Relaxed structures from a DFT study of the aqueous equilibrium C3H7NO3 ⇌ C3H6NO3⁻ + H⁺; ligand, in any protonation state: L-serinate

They can include metastable forms and fragments. Learned potentials proposed many of the starting structures.

A dissolved species (3 C, 7 H, 1 N and 3 O atoms, singlet), relaxed in B3LYP-D4 in a continuum of water:
14
pbc="F F F"
N -0.245 -0.376 1.39
C 0.063 -0.547 -0.062
C -0.926 0.259 -0.898
O -0.875 1.65 -0.609
C 1.557 -0.209 -0.313
O 2.29 -0.09 0.701
O 1.903 -0.115 -1.514
H 0.538 -0.726 1.96
H -1.106 -0.869 1.661
H -0.071 -1.615 -0.293
H -1.95 -0.074 -0.668
H -0.73 0.057 -1.961
H -0.085 2.035 -1.02
H -0.363 0.621 1.625

A dissolved species (3 C, 7 H, 1 N and 3 O atoms, singlet), relaxed in B3LYP-D4 in a continuum of water:
14
pbc="F F F"
N -0.591 1.089 -0.657
C 0.396 0.092 -0.145
C -0.231 -0.689 1.014
O -0.689 0.169 2.049
C 0.853 -0.845 -1.288
O 1.82 -1.596 -1.015
O 0.215 -0.786 -2.368
H -0.986 1.642 0.118
H -1.365 0.621 -1.15
H 1.262 0.663 0.221
H -1.11 -1.245 0.654
H 0.511 -1.411 1.385
H 0.076 0.552 2.507
H -0.159 1.742 -1.324

A dissolved species (3 C, 7 H, 1 N and 3 O atoms, singlet), relaxed in B3LYP-D4 in a continuum of water:
14
pbc="F F F"
N -0.678 1.355 -0.364
C 0.287 0.243 -0.135
C 0.024 -0.406 1.231
O 1.02 -1.365 1.531
C 0.217 -0.759 -1.312
O -0.359 -0.386 -2.359
O 0.777 -1.871 -1.109
H -1.653 1.048 -0.233
H -0.603 1.693 -1.334
H 1.293 0.691 -0.139
H 0.046 0.367 2.015
H -0.985 -0.861 1.227
H 1.121 -1.894 0.708
H -0.509 2.145 0.273

A dissolved species with 12 outer waters (3 C, 31 H, 1 N and 15 O atoms, singlet), relaxed in B3LYP-D4 in a continuum of water:
50
pbc="F F F"
N -1.761 -0.829 0.699
C -1.497 -1.331 -0.677
C -2.126 -0.384 -1.706
O -1.814 0.975 -1.474
C 0.005 -1.624 -0.862
O 0.716 -1.708 0.177
O 0.42 -1.81 -2.033
H -1.527 -1.534 1.409
H -2.769 -0.572 0.829
H -2.004 -2.305 -0.777
H -3.219 -0.487 -1.636
H -1.819 -0.706 -2.712
H -0.976 1.259 -1.932
H -1.177 0.016 0.914
O 1.279 0.115 3.492
H 0.911 -0.785 3.346
H 2.214 0.059 3.185
O -0.069 1.338 1.442
H 0.425 0.944 2.206
H 0.624 1.542 0.771
O -3.566 2.425 0.04
H -2.921 1.972 -0.554
H -3.003 2.81 0.752
O 3.162 -0.634 -0.052
H 3.462 -1.02 -0.904
H 2.291 -1.088 0.089
O 0.08 -2.288 2.736
H 0.371 -3.169 3.014
H 0.377 -2.191 1.799
O -4.434 0.045 1.028
H -4.687 0.136 1.959
H -4.216 0.967 0.725
O 1.958 1.765 -0.426
H 2.491 0.934 -0.321
H 2.57 2.497 -0.256
O 0.387 1.874 -2.687
H 0.59 1.147 -3.32
H 1.05 1.811 -1.962
O 3.147 -1.899 -2.537
H 2.177 -1.951 -2.35
H 3.452 -2.818 -2.541
O 0.54 -0.338 -4.342
H 0.417 -0.92 -3.557
H 1.405 -0.588 -4.701
O 3.89 0.018 2.509
H 4.432 -0.67 2.923
H 3.765 -0.278 1.577
O -1.797 3.367 1.971
H -2.101 3.264 2.886
H -1.125 2.649 1.84

A dissolved species with 12 outer waters (3 C, 31 H, 1 N and 15 O atoms, singlet), relaxed in B3LYP-D4 in a continuum of water:
50
pbc="F F F"
N -1.2 -1.151 -0.215
C -0.382 -1.197 -1.45
C -1.192 -0.69 -2.652
O -1.614 0.655 -2.512
C 0.924 -0.41 -1.273
O 0.984 0.448 -0.348
O 1.835 -0.655 -2.1
H -0.649 -1.433 0.626
H -2.027 -1.796 -0.262
H -0.125 -2.25 -1.635
H -2.095 -1.31 -2.752
H -0.582 -0.821 -3.559
H -0.879 1.294 -2.709
H -1.55 -0.203 -0.036
O 0.015 1.067 2.124
H 0.243 0.913 1.176
H -0.811 1.573 2.125
O -3.512 1.45 -0.721
H -3.035 1.938 -0.034
H -2.816 1.174 -1.369
O 4.469 2.568 -0.805
H 4.222 3.435 -0.449
H 4.138 1.916 -0.139
O -3.398 -2.853 0.098
H -4.03 -2.11 0.247
H -3.041 -3.088 0.985
O 0.141 -1.733 2.246
H 1.103 -1.867 2.057
H 0.053 -0.776 2.448
O 2.866 1.73 -2.946
H 2.618 0.829 -2.626
H 3.419 2.101 -2.221
O -5.012 -0.62 0.303
H -5.232 -0.374 1.214
H -4.457 0.127 -0.036
O 0.254 2.537 -3.093
H 0.119 3.272 -2.476
H 1.216 2.305 -3.009
O 3.382 0.67 0.884
H 2.532 0.646 0.373
H 3.143 1.137 1.72
O 2.81 -1.971 1.614
H 3.377 -2.258 2.346
H 3.117 -1.059 1.394
O -2.027 -3.452 2.45
H -2.464 -3.286 3.298
H -1.243 -2.854 2.444
O 2.41 1.883 3.188
H 2.494 2.848 3.186
H 1.487 1.703 2.884

A dissolved species with 12 outer waters (3 C, 31 H, 1 N and 15 O atoms, singlet), relaxed in B3LYP-D4 in a continuum of water:
50
pbc="F F F"
N -0.862 -2.543 0.511
C -0.664 -2.037 -0.872
C -1.654 -0.913 -1.188
O -1.459 0.238 -0.371
C 0.801 -1.615 -1.118
O 1.595 -1.56 -0.14
O 1.086 -1.327 -2.306
H -0.377 -3.455 0.67
H -1.876 -2.669 0.742
H -0.89 -2.869 -1.554
H -2.676 -1.294 -1.04
H -1.541 -0.646 -2.248
H -1.224 1.018 -0.957
H -0.484 -1.887 1.203
O 2.023 -2.848 2.309
H 1.931 -2.391 1.444
H 1.383 -2.371 2.884
O 0.607 -4.893 1.17
H 1.177 -4.292 1.713
H 0.148 -5.459 1.809
O 0.148 -1.235 3.688
H 0.214 -0.553 2.978
H -0.753 -1.584 3.615
O 0.589 0.454 1.528
H -0.206 0.467 0.947
H 1.151 -0.204 1.065
O 1.939 2.607 -1.684
H 2.056 2.638 -0.703
H 2.452 1.825 -2.008
O -3.568 -2.552 1.326
H -3.521 -1.59 1.555
H -3.721 -3.008 2.167
O 2.106 2.689 1.058
H 1.518 1.928 1.289
H 1.653 3.474 1.403
O 3.174 0.356 -2.638
H 3.916 0.059 -2.09
H 2.461 -0.324 -2.497
O 1.304 5.054 -2.729
H 1.636 4.192 -2.376
H 1.84 5.733 -2.293
O -3.223 0.15 1.713
H -2.731 0.349 2.524
H -2.573 0.287 0.981
O -1.364 4.859 -2.08
H -1.525 5.252 -1.209
H -0.411 5.043 -2.273
O -0.741 2.137 -2.02
H 0.236 2.26 -1.916
H -1.101 3.052 -1.984

A dissolved species (3 C, 6 H, 1 N and 3 O atoms, charge -1, singlet), relaxed in B3LYP-D4 in a continuum of water:
13
pbc="F F F"
N 0.429 -1.446 0.839
C -0.269 -0.387 0.12
C -0.006 0.957 0.822
O -0.785 2.017 0.282
C 0.039 -0.292 -1.4
O -0.415 0.736 -2
O 0.684 -1.213 -1.955
H 0.202 -2.353 0.43
H 1.439 -1.337 0.727
H -1.354 -0.585 0.187
H 1.075 1.194 0.753
H -0.258 0.856 1.888
H -0.777 1.852 -0.693

A dissolved species (3 C, 6 H, 1 N and 3 O atoms, charge -1, singlet), relaxed in B3LYP-D4 in a continuum of water:
13
pbc="F F F"
N 1.143 0.855 0.91
C -0.048 0.326 0.253
C 0.276 0.009 -1.215
O -0.879 -0.368 -1.955
C -0.609 -0.912 0.987
O -1.434 -1.625 0.333
O -0.26 -1.127 2.173
H 1.29 1.828 0.639
H 1.012 0.841 1.922
H -0.89 1.051 0.252
H 1.044 -0.788 -1.25
H 0.703 0.906 -1.693
H -1.347 -0.996 -1.356

A dissolved species (3 C, 6 H, 1 N and 3 O atoms, charge -1, singlet), relaxed in B3LYP-D4 in a continuum of water:
13
pbc="F F F"
N -1.109 0.386 -0.829
C -0.068 -0.398 -0.169
C 1.118 0.538 0.123
O 1.474 1.258 -1.053
C -0.484 -1.132 1.129
O 0.343 -1.974 1.582
O -1.587 -0.837 1.659
H -1.657 0.894 -0.132
H -1.762 -0.223 -1.323
H 0.279 -1.167 -0.88
H 0.838 1.241 0.931
H 1.995 -0.035 0.453
H 0.62 1.449 -1.491

A dissolved species (3 C, 6 H, 1 N and 3 O atoms, charge -1, singlet), relaxed in B3LYP-D4 in a continuum of water:
13
pbc="F F F"
N -0.14 -1.089 0.931
C 0.266 -0.339 -0.259
C -0.943 0.467 -0.744
O -1.455 1.275 0.314
C 1.491 0.567 0.024
O 1.836 1.351 -0.904
O 2.081 0.448 1.131
H 0.675 -1.313 1.502
H -0.592 -1.966 0.669
H 0.581 -0.997 -1.093
H -1.721 -0.234 -1.099
H -0.67 1.128 -1.577
H -1.41 0.703 1.105

A dissolved species (3 C, 6 H, 1 N and 3 O atoms, charge -1, singlet), relaxed in B3LYP-D4 in a continuum of water:
13
pbc="F F F"
N -0.108 -0.719 -1.596
C 0.315 0.042 -0.428
C -0.869 0.672 0.34
O -0.449 1.56 1.37
C 1.175 -0.795 0.545
O 1.563 -0.182 1.592
O 1.428 -1.995 0.286
H -0.723 -0.147 -2.178
H -0.646 -1.54 -1.314
H 0.958 0.874 -0.769
H -1.501 -0.139 0.754
H -1.485 1.247 -0.369
H 0.341 1.123 1.766

A dissolved species (3 C, 6 H, 1 N and 3 O atoms, charge -1, singlet), relaxed in B3LYP-D4 in a continuum of water:
13
pbc="F F F"
N 1.286 0.488 -0.819
C 0.023 0.6 -0.076
C -1.063 -0.262 -0.724
O -0.743 -1.652 -0.696
C 0.197 0.238 1.421
O 0.272 -0.999 1.707
O 0.288 1.173 2.258
H 1.644 -0.468 -0.764
H 1.997 1.087 -0.397
H -0.312 1.647 -0.133
H -1.183 0.03 -1.779
H -2.023 -0.077 -0.205
H -0.382 -1.804 0.208

A dissolved species with 12 outer waters (3 C, 30 H, 1 N and 15 O atoms, charge -1, singlet), relaxed in B3LYP-D4 in a continuum of water:
49
pbc="F F F"
N 0.732 -2.842 -1.23
C 0.739 -1.499 -1.823
C -0.644 -1.155 -2.396
O -1.632 -0.896 -1.405
C 1.196 -0.416 -0.834
O 1.352 0.739 -1.31
O 1.394 -0.718 0.379
H 1.615 -3.03 -0.753
H 0.658 -3.533 -1.979
H 1.445 -1.435 -2.672
H -0.964 -1.986 -3.05
H -0.568 -0.25 -3.011
H -1.739 -1.678 -0.817
O -2.328 1.443 -0.124
H -1.96 0.671 -0.613
H -1.658 2.16 -0.172
O -0.853 4.04 -2.819
H -0.495 4.912 -3.043
H -0.765 3.973 -1.837
O -2.121 0.796 2.544
H -2.251 1.019 1.588
H -1.425 1.428 2.842
O 2.682 -2.813 1.674
H 2.206 -2.105 1.187
H 1.977 -3.325 2.097
O -1.503 -3.11 0.303
H -1.293 -2.578 1.109
H -0.628 -3.114 -0.202
O -2.271 -5.654 0.941
H -1.633 -5.974 1.596
H -1.973 -4.733 0.732
O 1.991 2.908 0.141
H 2.189 2.532 1.021
H 1.816 2.093 -0.402
O -0.59 3.635 -0.118
H 0.368 3.438 0.071
H -0.85 4.332 0.503
O 2.098 1.081 2.282
H 1.869 0.411 1.584
H 2.711 0.642 2.889
O 0.847 1.982 -3.738
H 0.254 2.708 -3.443
H 1.019 1.464 -2.92
O -0.57 -1.458 2.301
H -1.154 -0.666 2.41
H 0.109 -1.173 1.657
O -0.038 2.494 3.263
H 0.74 1.982 2.93
H -0.1 3.257 2.667

A dissolved species with 12 outer waters (3 C, 30 H, 1 N and 15 O atoms, charge -1, singlet), relaxed in B3LYP-D4 in a continuum of water:
49
pbc="F F F"
N -1.529 -0.643 -1.188
C -0.707 0.557 -1.395
C -1.116 1.685 -0.433
O -0.82 1.422 0.936
C 0.797 0.263 -1.292
O 1.579 1.212 -1.589
O 1.178 -0.885 -0.936
H -1.061 -1.458 -1.585
H -2.416 -0.528 -1.689
H -0.852 0.969 -2.411
H -2.197 1.87 -0.556
H -0.583 2.605 -0.707
H -1.357 0.655 1.246
O -0.822 -2.761 2.757
H -0.961 -3.661 2.424
H 0.046 -2.473 2.371
O 1.554 0.996 2.294
H 0.738 1.214 1.784
H 1.617 0.019 2.204
O -4.191 0.052 -2.627
H -4.561 0.554 -1.859
H -4.771 -0.717 -2.721
O -4.895 -0.23 1.646
H -4.997 0.214 2.501
H -3.937 -0.499 1.607
O 3.731 -3.193 1.211
H 4.493 -2.937 1.753
H 3.841 -2.693 0.358
O 5.42 0.32 -0.044
H 4.688 0.966 0.152
H 5.988 0.773 -0.685
O 3.318 1.956 0.401
H 2.762 1.718 -0.378
H 2.771 1.636 1.16
O 3.814 -1.703 -1.065
H 2.898 -1.33 -1.049
H 4.401 -0.965 -0.777
O -5.105 1.489 -0.466
H -5.068 0.893 0.327
H -6.036 1.743 -0.547
O 0.902 3.513 -2.87
H 1.512 3.533 -3.622
H 1.11 2.666 -2.4
O -2.297 -0.853 1.393
H -2.01 -0.917 0.422
H -1.824 -1.57 1.879
O 1.437 -1.733 1.682
H 2.26 -2.275 1.631
H 1.26 -1.47 0.749

A dissolved species with 12 outer waters (3 C, 30 H, 1 N and 15 O atoms, charge -1, singlet), relaxed in B3LYP-D4 in a continuum of water:
49
pbc="F F F"
N -0.512 -1.556 0.668
C -0.306 -0.706 -0.514
C -1.641 -0.115 -0.997
O -2.163 0.898 -0.142
C 0.722 0.409 -0.269
O 1.059 1.103 -1.264
O 1.187 0.576 0.897
H 0.369 -1.681 1.168
H -0.786 -2.492 0.36
H 0.093 -1.293 -1.36
H -2.366 -0.94 -1.103
H -1.502 0.344 -1.982
H -2.38 0.519 0.739
O -0.108 -4.639 -0.131
H -0.228 -5.132 0.694
H 0.78 -4.218 -0.045
O -1.602 3.52 -0.753
H -1.755 2.592 -0.457
H -0.631 3.665 -0.661
O -2.337 -0.445 2.28
H -3.046 -1.057 2.527
H -1.667 -0.982 1.723
O 0.025 0.481 3.424
H 0.412 0.519 2.52
H -0.901 0.207 3.252
O 2.193 2.958 1.803
H 1.874 2.079 1.476
H 1.66 3.133 2.593
O 2.354 -3.394 -0.038
H 3.111 -3.997 -0.029
H 2.538 -2.733 0.679
O 0.117 1.287 -3.828
H -0.591 1.967 -3.742
H 0.445 1.161 -2.905
O -1.85 3.229 -3.46
H -2.737 2.877 -3.624
H -1.805 3.359 -2.475
O 1.168 3.78 -0.69
H 1.513 3.739 0.228
H 1.235 2.837 -0.976
O 2.847 -1.49 1.865
H 2.368 -0.712 1.511
H 2.377 -1.684 2.71
O 1.362 -1.779 4.202
H 0.818 -0.976 3.987
H 0.742 -2.522 4.15
O -1.056 -1.114 -4.435
H -0.631 -0.24 -4.244
H -0.767 -1.338 -5.332
